Relaxed structures from a DFT study of an O vacancy near the interface of amorphous HfO2 on amorphous Al2O3

They can include metastable forms and reference structures, such as a clean host or a free molecule. Learned potentials proposed many of the starting structures, and made any amorphous part.

A periodic cell (Al52Hf40O157), relaxed in r2SCAN:
249
Lattice="11 0 0 0 11 0 0 0 23.3476" pbc="T T T"
Al 3.316 7.168 0.006
O 0.769 4.527 0.142
Hf 0.06 6.563 0.224
Hf 1.203 9.508 0.331
Hf 4.703 2.298 0.44
O 2.428 0.175 0.525
O 9.683 3.08 0.51
O 3.77 5.461 0.516
O 7.131 7.266 0.603
Hf 8.181 1.845 0.808
Hf 4.526 9.991 0.962
O 10.066 8.233 1.146
Hf 8.079 8.945 1.093
O 1.754 7.611 1.157
O 4.434 7.83 1.315
O 8.606 10.986 1.474
O 7.485 4.98 1.573
O 1.007 1.948 1.678
Hf 5.365 5.82 1.842
O 6.324 9.83 1.796
O 4.413 1.154 2.007
O 5.07 3.761 1.955
O 10.198 5.651 2.007
Hf 0.085 3.782 2.146
O 0.89 9.861 2.346
O 7.067 1.767 2.618
O 3.444 9.936 2.639
Hf 2.353 0.723 2.755
O 1.654 4.413 3.051
Hf 2.907 7.997 3.059
Hf 10.677 8.326 3.143
O 8.452 9.033 3.169
Hf 8.44 5.266 3.316
O 3.916 6.28 3.317
Hf 7.392 10.895 3.371
O 9.552 3.483 3.524
O 6.61 6.467 3.481
Hf 5.29 2.633 3.663
O 1.195 7.174 3.695
O 3.484 1.825 4.138
O 9.426 6.958 4.181
O 7.095 3.973 4.335
O 1.259 0.857 4.441
O 8.967 0.56 4.49
O 4.51 4.228 4.612
Hf 2.605 5.168 4.608
Hf 7.463 7.931 4.732
O 6.357 9.752 4.722
O 3.217 8.535 4.944
Hf 8.393 2.515 5.049
O 10.779 9.153 4.971
O 6.451 1.565 5.154
Hf 10.77 0.103 5.484
O 1.904 3.519 5.572
Hf 5.716 5.553 5.639
O 7.745 6.054 5.758
O 5.754 7.584 5.858
O 1.323 6.057 6.05
Hf 4.637 9.281 6.021
O 4.171 0.262 6.088
Hf 2.625 1.631 6.101
O 10.053 5.087 6.129
Hf 10.521 7.183 6.09
O 10.29 2.086 6.182
O 8.582 8.611 6.218
O 3.811 5.866 6.468
O 1.416 0.021 6.831
O 8.101 3.176 6.907
O 4.33 2.812 6.996
Hf 0.634 4.13 7.016
Hf 5.652 1.24 7.184
O 0.912 8.209 7.319
O 9.903 10.623 7.412
O 7.73 0.823 7.504
O 6.271 5.006 7.519
Hf 8.419 5.112 7.487
Hf 7.923 9.834 7.583
Hf 2.549 6.953 7.661
O 5.881 10.117 7.683
O 1.599 2.429 7.843
O 3.695 8.698 7.839
O 9.587 6.928 7.861
Hf 9.427 1.798 8.082
O 10.066 3.809 8.421
O 1.499 5.331 8.407
Hf 0.646 9.938 8.367
Hf 4.867 4.033 8.612
O 3.867 0.796 8.683
O 5.998 2.365 8.916
O 4.111 5.901 9.296
O 10.993 0.82 9.375
O 8.387 9.244 9.374
Hf 4.276 9.929 9.423
O 8.368 5.483 9.54
Hf 2.205 1.657 9.624
O 3.185 3.506 9.702
O 2.119 10.342 9.752
O 2.222 7.312 9.934
Hf 9.424 7.332 9.87
O 10.987 8.681 9.919
O 8.856 2.181 9.992
O 5.787 8.456 10.013
Hf 2.181 5.232 10.299
O 5.851 10.95 10.419
Hf 9.576 4.054 10.518
O 0.777 3.793 10.566
O 5.612 3.993 10.781
Hf 5.578 1.901 10.868
Hf 4.53 7.137 10.866
O 10.522 6.05 11.013
Hf 7.24 9.608 11.066
O 3.634 8.957 11.238
Hf 10.181 0.847 11.295
O 3.71 1.479 11.282
Hf 1.515 8.886 11.354
O 8.368 7.87 11.498
O 1.271 1.45 11.601
O 8.235 0.277 11.77
O 8.241 4.431 12.041
Al 6.51 4.754 12.047
O 3.203 5.949 12.013
O 6.132 6.496 12.021
O 10.152 2.702 12.118
O 10.964 10.11 12.1
Al 0.858 3.185 12.238
O 6.436 2.067 12.697
Al 2.716 1.212 12.754
Al 10.738 6.275 12.774
O 1.111 7.449 12.836
Al 7.474 7.325 12.975
O 6.813 9.09 12.996
O 0.628 4.778 13.12
O 2.108 10.439 13.217
Al 8.105 1.332 13.326
O 2.229 2.919 13.369
O 9.06 6.333 13.561
Al 2.733 6.599 13.638
O 4.183 0.657 13.747
O 9.808 0.725 13.685
O 6.58 4.599 13.842
Al 0.313 10.649 13.868
Al 8.366 4.542 13.966
O 3.534 8.188 14.006
Al 5.603 1.547 14.206
O 8.623 2.807 14.295
Al 3.53 9.994 14.284
O 7.005 0.475 14.523
O 4.365 5.867 14.479
Al 1.523 4.082 14.698
O 6.743 7.293 14.739
Al 6.826 9.713 14.658
O 0.866 1.176 14.876
Al 10.214 2.106 14.914
Al 4.893 7.522 15.018
Al 5.389 4.623 15.12
O 1.95 5.834 15.097
O 10.809 9.624 15.219
O 5.174 9.502 15.304
O 5.218 2.831 15.371
O 10.834 3.794 15.36
O 8.214 9.169 15.604
O 8.419 5.2 15.793
Al 8.204 7.294 15.884
O 2.99 10.683 15.856
Al 2.179 1.291 16.045
O 2.397 3.15 15.995
O 9.978 7.077 16.208
O 9.64 1.195 16.321
Al 9.317 10.396 16.341
Al 10.247 5.185 16.436
Al 0.062 8.449 16.527
O 4.32 7.356 16.686
Al 2.271 6.292 16.845
O 5.853 4.886 16.876
Al 4.4 10.282 16.942
Al 5.503 2.416 17.13
O 5.285 0.74 17.206
O 1.653 7.979 17.167
O 7.245 2.841 17.348
Al 7.64 4.646 17.324
O 0.717 5.534 17.361
O 7.356 7.189 17.487
Al 8.5 1.636 17.557
O 10.32 9.685 17.639
O 7.99 10.96 17.596
O 2.491 1.485 17.747
Al 2.549 3.358 17.777
Al 5.615 7.632 17.826
O 9.59 4.368 17.929
O 3.194 5.167 17.888
O 5.5 9.359 18.07
O 4.403 3.149 18.398
Al 4.9 4.977 18.445
Al 2.206 8.893 18.644
Al 6.897 10.234 18.725
O 1.178 3.537 18.929
Al 0.165 5.046 19.027
O 9.116 2.046 19.125
O 7.624 5.124 19.061
Al 2.644 0.451 19.243
O 5.323 6.579 19.175
Al 10.686 10.373 19.238
Al 8.023 6.964 19.269
O 9.742 6.87 19.501
O 7.657 8.846 19.522
O 0.805 0.668 19.555
Al 8.826 3.833 19.579
O 0.689 9.002 19.668
O 3.063 7.959 19.893
O 1.121 6.234 19.973
O 6.707 0.439 20.081
Al 1.001 2.321 20.201
O 2.75 1.97 20.276
O 5.363 4.427 20.253
Al 3.974 3.198 20.379
Al 0.036 7.566 20.427
O 9.431 10.775 20.39
Al 8.271 1.284 20.535
O 10.281 4.208 20.536
O 3.811 10.632 20.485
Al 2.701 6.333 20.744
O 7.849 3.05 20.868
Al 5.727 6.085 20.972
O 7.277 6.966 21.006
O 2.996 4.539 21.103
Al 3.993 8.883 21.12
Al 5.291 0.316 21.245
Al 7.258 8.703 21.235
O 5.077 2.243 21.409
O 5.675 9.378 21.541
Al 6.388 3.491 21.639
O 4.327 6.98 21.688
O 0.497 2.427 21.918
Al 9.548 10.63 22.136
O 0.076 8.093 22.154
O 8.481 1.016 22.312
Al 10.387 3.877 22.35
O 6.382 5.1 22.41
O 1.958 6.363 22.409
O 8.399 9.311 22.445
O 9.45 5.541 22.712
O 3.129 8.978 22.763
Al 2.52 4.582 22.879
O 0.083 10.961 22.887
O 5.169 0.403 23.024
O 2.842 2.818 23.223
Al 1.365 1.569 23.284
O 6.63 2.729 23.297
Al 7.78 5.737 23.312

A periodic cell (Al52Hf40O157, charge +2), relaxed in r2SCAN:
249
Lattice="11 0 0 0 11 0 0 0 23.3476" pbc="T T T"
Al 7.743 5.754 0.023
Al 3.235 7.182 0.054
O 0.72 4.521 0.164
Hf 4.63 2.279 0.439
Hf 0 6.546 0.383
Hf 1.158 9.538 0.356
O 2.377 0.189 0.509
O 9.618 3.085 0.517
O 3.703 5.467 0.496
O 7.089 7.31 0.566
Hf 8.113 1.847 0.804
Hf 4.485 10.004 1.007
Hf 8.029 8.98 1.112
O 1.716 7.629 1.158
O 9.97 8.2 1.221
O 4.386 7.841 1.326
O 8.592 10.997 1.412
O 7.422 5.005 1.616
O 0.96 1.953 1.68
O 6.283 9.874 1.819
O 4.995 3.745 1.942
Hf 5.297 5.81 1.869
O 4.368 1.114 1.984
O 10.126 5.597 2.03
Hf 0.032 3.751 2.201
O 0.79 9.944 2.318
O 7.004 1.765 2.569
O 3.346 9.931 2.649
Hf 2.32 0.747 2.769
O 1.588 4.437 3.074
Hf 2.841 7.996 3.11
Hf 10.576 8.482 3.196
O 8.394 9.094 3.193
O 3.83 6.262 3.291
Hf 8.391 5.275 3.381
Hf 7.338 10.935 3.439
O 6.539 6.471 3.499
O 9.512 3.483 3.57
Hf 5.291 2.638 3.665
O 1.075 7.289 3.685
O 3.49 1.827 4.134
O 9.386 6.998 4.161
O 7.057 3.943 4.356
O 8.978 0.584 4.471
O 1.262 0.876 4.456
O 4.514 4.235 4.605
Hf 2.617 5.119 4.631
Hf 7.43 7.935 4.743
O 6.311 9.741 4.728
O 3.205 8.498 4.982
O 10.735 9.21 5.04
O 6.479 1.498 5.091
Hf 8.385 2.513 5.091
Hf 10.769 0.157 5.518
O 1.914 3.487 5.578
Hf 5.712 5.542 5.672
O 7.751 6.018 5.71
O 5.764 7.576 5.91
O 1.327 6.051 6.016
Hf 4.635 9.273 6.043
O 4.2 0.257 6.077
Hf 2.66 1.622 6.131
O 10.057 5.084 6.119
Hf 10.543 7.182 6.063
O 10.293 2.11 6.206
O 8.55 8.609 6.222
O 3.803 5.875 6.438
O 1.438 0.029 6.835
O 8.091 3.181 6.941
O 4.401 2.817 7
Hf 0.64 4.122 7.012
Hf 5.668 1.221 7.213
O 0.927 8.212 7.3
O 9.921 10.636 7.437
O 7.75 0.817 7.452
O 6.295 5.025 7.545
Hf 8.438 5.123 7.487
Hf 2.558 6.966 7.635
Hf 7.94 9.829 7.595
O 5.896 10.111 7.703
O 1.628 2.436 7.848
O 9.604 6.938 7.836
O 3.704 8.7 7.854
Hf 9.429 1.792 8.106
O 10.092 3.803 8.418
O 1.502 5.349 8.386
Hf 0.674 9.942 8.365
O 3.868 0.78 8.64
Hf 4.948 3.99 8.668
O 6.029 2.292 8.97
O 4.166 5.878 9.286
O 0.028 0.83 9.386
O 8.448 9.251 9.381
Hf 4.311 9.938 9.427
O 8.421 5.487 9.539
Hf 2.249 1.666 9.623
O 3.222 3.51 9.672
O 2.149 10.345 9.766
O 2.29 7.318 9.919
Hf 9.48 7.329 9.856
O 0.043 8.67 9.908
O 8.882 2.184 10.005
O 5.838 8.458 9.994
Hf 2.239 5.236 10.255
O 5.876 10.936 10.445
Hf 9.65 4.057 10.501
O 0.844 3.804 10.583
O 5.681 3.96 10.789
Hf 4.577 7.14 10.825
Hf 5.692 1.875 10.982
O 10.589 6.046 11.007
Hf 7.293 9.608 11.053
O 3.683 8.958 11.239
Hf 10.225 0.856 11.303
O 3.784 1.52 11.274
Hf 1.562 8.898 11.333
O 8.435 7.863 11.485
O 1.339 1.474 11.613
O 8.272 0.297 11.78
O 8.317 4.439 12.015
Al 6.59 4.776 12.004
O 3.262 5.908 11.978
O 6.187 6.506 11.978
O 10.207 2.72 12.107
O 10.995 10.104 12.091
Al 0.914 3.185 12.251
Al 2.805 1.219 12.744
O 6.469 2.051 12.834
Al 10.813 6.265 12.76
O 1.186 7.428 12.848
Al 7.543 7.307 12.941
O 6.879 9.063 12.975
O 2.15 10.457 13.139
O 0.687 4.764 13.175
Al 8.147 1.361 13.341
O 2.244 2.868 13.466
O 9.15 6.334 13.565
Al 2.788 6.579 13.566
O 4.254 0.63 13.732
O 9.909 0.763 13.679
O 6.695 4.686 13.794
Al 0.384 10.656 13.846
Al 8.457 4.545 13.908
O 3.574 8.184 13.933
Al 3.582 9.968 14.14
O 8.716 2.832 14.316
O 4.433 5.958 14.43
O 7.166 0.441 14.546
Al 5.636 1.466 14.463
Al 6.936 9.705 14.614
Al 1.573 4.013 14.725
O 6.815 7.276 14.712
Al 10.282 2.078 14.949
Al 4.995 7.61 14.9
O 0.919 1.101 15.023
Al 5.481 4.736 15.016
O 2.094 5.766 15.12
O 5.137 3.038 15.225
O 5.274 9.479 15.23
O 10.848 9.6 15.164
O 10.91 3.766 15.426
O 8.296 9.129 15.59
O 2.972 10.473 15.716
O 8.479 5.227 15.781
Al 8.26 7.272 15.861
Al 2.25 1.094 16.187
O 9.648 1.183 16.344
O 2.314 2.968 16.297
O 10.056 7.047 16.268
Al 9.337 10.397 16.309
O 5.334 0.957 16.402
Al 10.287 5.174 16.425
Al 0.1 8.463 16.45
Al 2.725 6.514 16.639
O 4.332 7.417 16.599
O 5.871 4.931 16.82
Al 4.44 10.503 16.761
Al 5.434 2.614 16.968
O 7.233 2.854 17.233
Al 7.645 4.63 17.247
O 1.659 7.92 17.193
O 0.823 5.392 17.379
O 7.34 7.273 17.447
Al 8.443 1.627 17.513
O 10.376 9.688 17.604
O 7.965 10.941 17.581
Al 2.028 4.047 17.66
O 3.075 0.526 17.771
Al 5.604 7.767 17.786
O 3.272 5.344 17.904
O 9.574 4.44 17.951
O 5.423 9.547 17.989
O 4.532 3.182 18.411
Al 5.024 5.008 18.464
Al 6.918 10.212 18.741
Al 1.641 7.933 18.935
O 1.032 3.593 19.02
O 7.521 5.102 18.98
O 9.052 2.081 19.088
Al 10.949 5.13 19.09
O 5.383 6.683 19.136
Al 7.908 6.938 19.229
Al 10.647 10.381 19.213
Al 2.671 0.507 19.439
O 0.858 0.642 19.457
O 9.67 6.771 19.518
O 7.635 8.825 19.52
Al 8.728 3.842 19.577
O 0.486 8.934 19.77
O 1.091 6.431 19.86
O 3.051 7.952 19.891
O 6.658 0.446 20.03
O 2.697 2.046 20.231
Al 0.944 2.324 20.215
Al 3.972 3.242 20.262
O 5.305 4.527 20.29
O 9.419 10.828 20.367
Al 8.207 1.315 20.509
O 3.748 10.582 20.464
O 10.156 4.294 20.573
Al 10.757 7.553 20.644
O 7.749 3.064 20.831
Al 2.711 6.314 20.821
Al 5.713 6.122 21.03
O 7.274 6.957 20.997
O 2.917 4.541 21.056
Al 5.26 0.321 21.226
Al 3.96 8.861 21.152
O 5.024 2.249 21.33
Al 7.232 8.69 21.253
O 5.645 9.382 21.465
Al 6.317 3.506 21.659
O 4.287 6.991 21.693
O 0.418 2.44 21.897
Al 9.488 10.679 22.142
O 8.408 1.047 22.273
O 10.97 8.091 22.273
Al 10.319 3.912 22.393
O 6.363 5.116 22.435
O 1.881 6.365 22.39
O 8.373 9.328 22.427
O 9.413 5.582 22.744
O 3.079 8.975 22.754
O 0.054 10.978 22.84
Al 2.458 4.569 22.88
O 5.084 0.383 22.984
O 2.777 2.809 23.19
Al 1.296 1.575 23.291
O 6.544 2.715 23.277

A periodic cell (Al52Hf40O157, charge +1, net moment 1 μB), relaxed in r2SCAN:
249
Lattice="11 0 0 0 11 0 0 0 23.3476" pbc="T T T"
Al 7.753 5.745 0.008
Al 3.262 7.16 0.038
O 0.727 4.508 0.147
Hf 0.023 6.544 0.299
Hf 1.153 9.514 0.348
Hf 4.635 2.279 0.44
O 2.373 0.175 0.515
O 9.63 3.074 0.512
O 3.728 5.442 0.504
O 7.13 7.302 0.576
Hf 8.116 1.853 0.804
Hf 4.497 9.99 0.991
Hf 8.061 8.974 1.099
O 1.726 7.616 1.165
O 10.031 8.236 1.176
O 4.405 7.821 1.324
O 8.59 0.005 1.437
O 7.436 4.988 1.604
O 0.963 1.945 1.681
O 6.301 9.854 1.802
Hf 5.313 5.791 1.859
O 4.37 1.114 1.988
O 5.011 3.736 1.959
O 10.15 5.621 2.018
Hf 0.048 3.764 2.175
O 0.825 9.914 2.336
O 7.014 1.76 2.588
O 3.38 9.921 2.643
Hf 2.321 0.725 2.759
O 1.607 4.42 3.071
Hf 2.87 7.984 3.087
Hf 10.621 8.407 3.171
O 8.424 9.066 3.177
O 3.861 6.253 3.3
Hf 8.408 5.267 3.357
Hf 7.364 10.916 3.409
O 6.564 6.462 3.495
O 9.525 3.48 3.55
Hf 5.288 2.625 3.675
O 1.127 7.236 3.699
O 3.489 1.812 4.138
O 9.402 6.977 4.17
O 7.073 3.949 4.354
O 8.978 0.573 4.476
O 1.263 0.865 4.454
O 4.515 4.224 4.618
Hf 2.615 5.13 4.625
Hf 7.445 7.928 4.735
O 6.331 9.739 4.716
O 3.221 8.508 4.963
O 10.755 9.182 5.006
O 6.478 1.516 5.122
Hf 8.392 2.51 5.08
Hf 10.772 0.128 5.503
O 1.922 3.491 5.582
Hf 5.716 5.541 5.666
O 7.754 6.026 5.731
O 5.772 7.577 5.898
O 1.326 6.045 6.03
Hf 4.643 9.273 6.032
O 4.201 0.256 6.086
Hf 2.655 1.615 6.123
O 10.059 5.076 6.124
Hf 10.539 7.177 6.07
O 10.297 2.093 6.199
O 8.569 8.609 6.213
O 3.808 5.885 6.437
O 1.438 0.018 6.832
O 8.101 3.172 6.937
O 4.392 2.81 7.013
Hf 0.645 4.119 7.014
Hf 5.673 1.222 7.214
O 0.925 8.209 7.303
O 9.925 10.623 7.43
O 7.755 0.811 7.477
O 6.29 5.01 7.539
Hf 8.436 5.114 7.487
Hf 2.558 6.962 7.64
Hf 7.943 9.823 7.59
O 5.901 10.107 7.697
O 9.603 6.931 7.843
O 3.705 8.699 7.845
O 1.625 2.425 7.851
Hf 9.441 1.786 8.102
O 10.095 3.798 8.421
O 1.508 5.34 8.391
Hf 0.675 9.938 8.368
O 3.871 0.776 8.654
Hf 4.944 3.985 8.672
O 6.03 2.293 8.975
O 4.167 5.874 9.296
O 0.028 0.819 9.388
O 8.439 9.24 9.377
Hf 4.306 9.928 9.426
O 8.415 5.48 9.539
Hf 2.249 1.66 9.628
O 3.217 3.505 9.681
O 2.147 10.341 9.767
O 2.283 7.316 9.914
Hf 9.472 7.324 9.861
O 0.036 8.668 9.914
O 8.889 2.179 10.004
O 5.829 8.452 9.996
Hf 2.235 5.234 10.264
O 5.869 10.93 10.446
Hf 9.644 4.052 10.505
O 0.838 3.806 10.589
O 5.672 3.954 10.798
Hf 4.571 7.136 10.839
Hf 5.683 1.869 10.986
O 10.579 6.045 11.011
Hf 7.287 9.604 11.053
O 3.674 8.955 11.24
Hf 10.226 0.854 11.311
O 3.779 1.514 11.288
Hf 1.554 8.894 11.344
O 8.424 7.859 11.487
O 1.336 1.475 11.616
O 8.271 0.291 11.774
O 8.309 4.43 12.02
Al 6.582 4.765 12.015
O 3.242 5.92 11.986
O 6.183 6.496 11.975
O 10.205 2.721 12.109
O 10.994 10.102 12.099
Al 0.91 3.189 12.259
Al 2.798 1.22 12.759
O 6.464 2.045 12.833
Al 10.8 6.267 12.766
O 1.169 7.434 12.847
Al 7.524 7.303 12.948
O 6.861 9.057 12.967
O 0.681 4.772 13.176
O 2.141 10.462 13.164
Al 8.143 1.351 13.339
O 2.236 2.875 13.469
O 9.133 6.333 13.562
Al 2.78 6.582 13.593
O 9.909 0.766 13.673
O 4.242 0.632 13.753
O 6.685 4.682 13.804
Al 8.448 4.545 13.922
O 3.552 8.192 13.944
Al 0.375 10.654 13.868
Al 3.567 9.97 14.179
O 8.703 2.826 14.311
O 4.427 5.959 14.406
O 7.163 0.416 14.523
Al 5.638 1.458 14.473
Al 6.908 9.682 14.616
Al 1.566 4.034 14.739
O 6.788 7.285 14.719
Al 4.946 7.6 14.942
O 0.909 1.114 15.031
Al 10.271 2.085 14.952
Al 5.459 4.738 15.021
O 2.083 5.786 15.133
O 5.117 3.036 15.224
O 5.248 9.475 15.241
O 10.828 9.604 15.188
O 10.89 3.778 15.419
O 8.277 9.122 15.586
O 8.471 5.231 15.78
O 2.956 10.495 15.753
Al 8.238 7.273 15.872
Al 2.255 1.145 16.18
O 9.621 1.181 16.331
O 2.303 3.013 16.265
O 10.037 7.047 16.271
Al 9.31 10.396 16.303
O 5.397 0.951 16.376
Al 10.292 5.186 16.44
Al 0.067 8.466 16.495
O 4.271 7.397 16.63
O 5.86 4.943 16.815
Al 2.575 6.496 16.757
Al 4.434 10.552 16.781
Al 5.43 2.608 16.964
O 7.228 2.867 17.202
Al 7.63 4.639 17.239
O 1.629 7.98 17.219
O 0.867 5.413 17.35
Al 8.414 1.624 17.498
O 7.312 7.28 17.45
O 10.319 9.696 17.615
O 7.931 10.941 17.572
O 3.167 0.732 17.728
Al 2.035 4.036 17.674
Al 5.565 7.761 17.792
O 3.274 5.311 17.943
O 9.594 4.454 17.955
O 5.399 9.553 17.995
O 4.566 3.175 18.418
Al 5.02 5.003 18.473
Al 6.9 10.211 18.746
Al 1.963 8.73 18.801
O 1.023 3.587 19.008
O 7.518 5.102 18.969
O 9.005 2.08 19.071
Al 10.957 5.143 19.126
O 5.369 6.681 19.149
Al 7.917 6.945 19.231
Al 10.616 10.417 19.206
Al 2.647 0.429 19.362
O 0.808 0.7 19.389
O 9.669 6.791 19.491
O 7.616 8.828 19.525
Al 8.718 3.837 19.567
O 0.503 9.003 19.76
O 3.009 7.935 19.928
O 6.642 0.445 20.037
O 1.038 6.292 19.977
O 2.708 1.991 20.199
Al 0.97 2.319 20.201
Al 3.964 3.214 20.256
O 5.308 4.518 20.3
O 9.392 10.85 20.364
Al 8.186 1.322 20.511
Al 10.884 7.543 20.523
O 3.763 10.579 20.479
O 10.131 4.247 20.574
O 7.731 3.065 20.83
Al 2.632 6.301 20.767
Al 5.696 6.124 21.028
O 7.269 6.949 20.998
O 2.925 4.518 21.061
Al 5.248 0.323 21.233
Al 3.966 8.842 21.166
Al 7.235 8.681 21.259
O 5.015 2.249 21.354
O 5.65 9.371 21.504
Al 6.303 3.516 21.658
O 4.283 6.989 21.702
O 0.438 2.423 21.891
Al 9.491 10.682 22.126
O 0.006 8.063 22.209
O 8.405 1.048 22.281
Al 10.325 3.89 22.375
O 6.351 5.122 22.447
O 1.913 6.347 22.418
O 8.382 9.332 22.424
O 9.416 5.555 22.742
O 3.088 8.972 22.775
O 0.05 10.966 22.845
Al 2.475 4.561 22.866
O 5.098 0.389 22.997
O 2.782 2.799 23.202
Al 1.304 1.565 23.288
O 6.55 2.725 23.284

A periodic cell (Al52Hf40O157, charge +1, net moment 1 μB), relaxed in r2SCAN:
249
Lattice="11 0 0 0 11 0 0 0 23.3476" pbc="T T T"
Al 3.268 7.196 0.029
O 0.745 4.536 0.171
Hf 0.019 6.564 0.272
Hf 1.157 9.532 0.349
Hf 4.682 2.295 0.443
O 2.388 0.19 0.53
O 3.74 5.492 0.524
O 9.652 3.081 0.554
O 7.085 7.26 0.609
Hf 8.151 1.841 0.818
Hf 4.486 10.013 0.992
Hf 8.029 8.947 1.109
O 1.715 7.631 1.168
O 10.005 8.223 1.171
O 4.394 7.861 1.322
O 8.579 10.982 1.462
O 7.452 4.978 1.588
O 0.994 1.969 1.699
Hf 5.341 5.83 1.848
O 6.287 9.853 1.809
O 5.038 3.762 1.948
O 4.397 1.134 1.994
O 10.148 5.634 2.009
Hf 0.058 3.785 2.182
O 0.824 9.912 2.341
O 7.036 1.77 2.602
O 3.384 9.941 2.66
Hf 2.332 0.741 2.77
O 1.626 4.445 3.065
Hf 2.869 7.999 3.087
Hf 10.625 8.395 3.159
O 8.415 9.056 3.183
Hf 8.414 5.273 3.339
O 3.883 6.283 3.311
Hf 7.361 10.911 3.401
O 6.58 6.471 3.489
O 9.534 3.494 3.557
Hf 5.292 2.642 3.661
O 1.133 7.232 3.708
O 3.489 1.827 4.136
O 9.407 6.976 4.172
O 7.07 3.959 4.343
O 8.966 0.571 4.481
O 1.257 0.872 4.454
O 4.51 4.234 4.607
Hf 2.617 5.146 4.622
Hf 7.451 7.931 4.742
O 6.335 9.746 4.734
O 3.212 8.507 4.971
O 10.752 9.178 4.998
O 6.457 1.534 5.126
Hf 8.389 2.515 5.062
Hf 10.764 0.124 5.496
O 1.905 3.504 5.57
Hf 5.722 5.546 5.647
O 7.754 6.031 5.73
O 5.758 7.573 5.884
O 1.342 6.05 6.047
Hf 4.635 9.271 6.036
O 4.173 0.253 6.094
Hf 2.634 1.627 6.106
O 10.068 5.084 6.12
Hf 10.549 7.178 6.068
O 10.293 2.094 6.189
O 8.569 8.605 6.224
O 3.822 5.838 6.489
O 1.425 0.022 6.828
O 8.102 3.178 6.915
O 4.347 2.808 6.981
Hf 0.641 4.121 7.016
Hf 5.659 1.232 7.18
O 0.929 8.205 7.311
O 9.911 10.628 7.422
O 7.737 0.82 7.471
O 6.293 5.016 7.527
Hf 8.437 5.115 7.481
Hf 7.929 9.832 7.581
Hf 2.562 6.946 7.665
O 5.886 10.115 7.693
O 1.622 2.427 7.847
O 9.608 6.925 7.841
O 3.703 8.692 7.856
Hf 9.425 1.792 8.085
O 10.08 3.799 8.416
O 1.506 5.324 8.408
Hf 0.666 9.935 8.357
Hf 4.879 4.035 8.595
O 3.891 0.801 8.7
O 6.013 2.366 8.898
O 4.117 5.899 9.29
O 0.018 0.822 9.373
O 8.419 9.233 9.363
Hf 4.299 9.928 9.429
O 8.401 5.477 9.535
Hf 2.222 1.658 9.632
O 3.211 3.5 9.708
O 2.138 10.336 9.754
O 2.228 7.305 9.934
Hf 9.46 7.317 9.853
O 0.008 8.681 9.911
O 8.863 2.171 9.988
O 5.809 8.453 10.011
Hf 2.192 5.223 10.296
O 5.885 10.949 10.422
Hf 9.604 4.037 10.506
O 0.806 3.766 10.57
Hf 5.594 1.904 10.847
O 5.639 3.994 10.762
Hf 4.557 7.126 10.855
O 10.573 6.036 10.998
Hf 7.278 9.6 11.042
O 3.653 8.944 11.241
Hf 10.22 0.823 11.286
O 3.736 1.472 11.304
Hf 1.536 8.864 11.332
O 8.407 7.851 11.479
O 1.295 1.436 11.616
O 8.281 0.259 11.772
O 8.278 4.428 12.028
Al 6.547 4.747 12.022
O 3.226 5.94 12.005
O 6.162 6.488 12.003
O 10.165 2.68 12.106
O 10.995 10.091 12.108
Al 0.869 3.169 12.248
O 6.472 2.07 12.673
Al 2.74 1.208 12.77
Al 10.772 6.26 12.762
O 1.144 7.434 12.843
Al 7.515 7.302 12.948
O 6.863 9.065 12.967
O 0.64 4.757 13.136
O 2.128 10.447 13.25
Al 8.158 1.352 13.3
O 2.232 2.895 13.397
O 9.098 6.322 13.554
Al 2.754 6.591 13.624
O 9.855 0.73 13.697
O 4.202 0.653 13.791
O 6.626 4.61 13.82
Al 8.406 4.54 13.945
Al 0.337 10.64 13.871
O 3.561 8.185 14.011
Al 5.644 1.553 14.184
O 8.669 2.813 14.296
Al 3.54 9.977 14.272
O 4.397 5.868 14.449
O 7.056 0.482 14.491
Al 6.915 9.722 14.59
Al 1.557 4.051 14.719
O 6.777 7.273 14.719
O 0.901 1.131 14.943
Al 10.249 2.093 14.939
Al 4.938 7.506 14.985
Al 5.425 4.633 15.078
O 1.999 5.809 15.096
O 5.267 9.5 15.237
O 10.826 9.613 15.22
O 5.241 2.861 15.313
O 10.876 3.775 15.396
O 8.244 9.166 15.599
O 8.444 5.201 15.794
Al 8.213 7.288 15.878
O 3.073 10.612 15.927
O 2.436 3.09 16.028
Al 2.224 1.235 16.089
O 9.984 7.079 16.216
O 9.648 1.185 16.335
Al 9.341 10.392 16.342
Al 10.27 5.189 16.429
Al 0.065 8.444 16.515
O 4.335 7.358 16.654
Al 4.653 10.353 16.733
Al 2.321 6.297 16.826
O 5.847 4.836 16.873
O 5.394 0.831 17.078
Al 5.538 2.521 17.081
O 1.663 7.996 17.183
O 7.29 2.863 17.325
Al 7.652 4.655 17.311
O 0.746 5.572 17.34
O 7.331 7.195 17.469
Al 8.494 1.621 17.555
O 10.355 9.691 17.648
O 8.005 10.937 17.609
O 2.541 1.4 17.803
Al 2.589 3.34 17.788
Al 5.598 7.666 17.818
O 3.211 5.172 17.894
O 9.631 4.404 17.955
O 5.447 9.419 18.036
O 4.403 3.139 18.405
Al 4.91 4.989 18.459
Al 2.02 8.773 18.738
Al 6.888 10.244 18.735
O 1.192 3.541 18.883
Al 0.188 5.051 18.983
O 7.612 5.113 19.046
O 9.101 2.047 19.126
O 5.327 6.609 19.168
Al 7.965 6.953 19.27
Al 10.623 10.404 19.26
Al 2.535 0.571 19.384
O 9.679 6.861 19.531
O 7.593 8.832 19.508
O 0.727 0.722 19.599
Al 8.838 3.839 19.575
O 0.591 9.014 19.753
O 3.036 7.967 19.89
O 1.085 6.273 19.96
O 6.667 0.466 20.055
Al 0.866 2.438 20.241
O 5.323 4.456 20.257
O 2.648 2.053 20.361
Al 3.931 3.233 20.405
O 3.743 10.643 20.399
O 9.354 10.768 20.394
Al 8.232 1.303 20.536
O 10.352 4.107 20.526
Al 10.941 7.541 20.491
Al 2.656 6.34 20.773
O 7.839 3.08 20.862
Al 5.688 6.099 20.997
O 7.238 6.968 21.015
O 2.956 4.569 21.123
Al 3.95 8.886 21.129
Al 5.245 0.33 21.212
Al 7.209 8.705 21.231
O 5.05 2.25 21.377
O 5.623 9.408 21.462
Al 6.368 3.495 21.638
O 4.285 7.003 21.686
O 0.451 2.42 21.985
Al 9.481 10.63 22.149
O 10.996 8.069 22.19
O 8.438 1.032 22.306
Al 10.359 3.871 22.403
O 6.348 5.1 22.417
O 1.915 6.383 22.422
O 8.326 9.316 22.451
O 9.419 5.516 22.699
O 3.086 8.999 22.751
Al 2.491 4.604 22.91
O 0.027 10.933 22.873
O 5.088 0.392 22.985
O 2.829 2.841 23.235
Al 1.363 1.602 23.313
O 6.6 2.717 23.281
Al 7.752 5.727 23.329
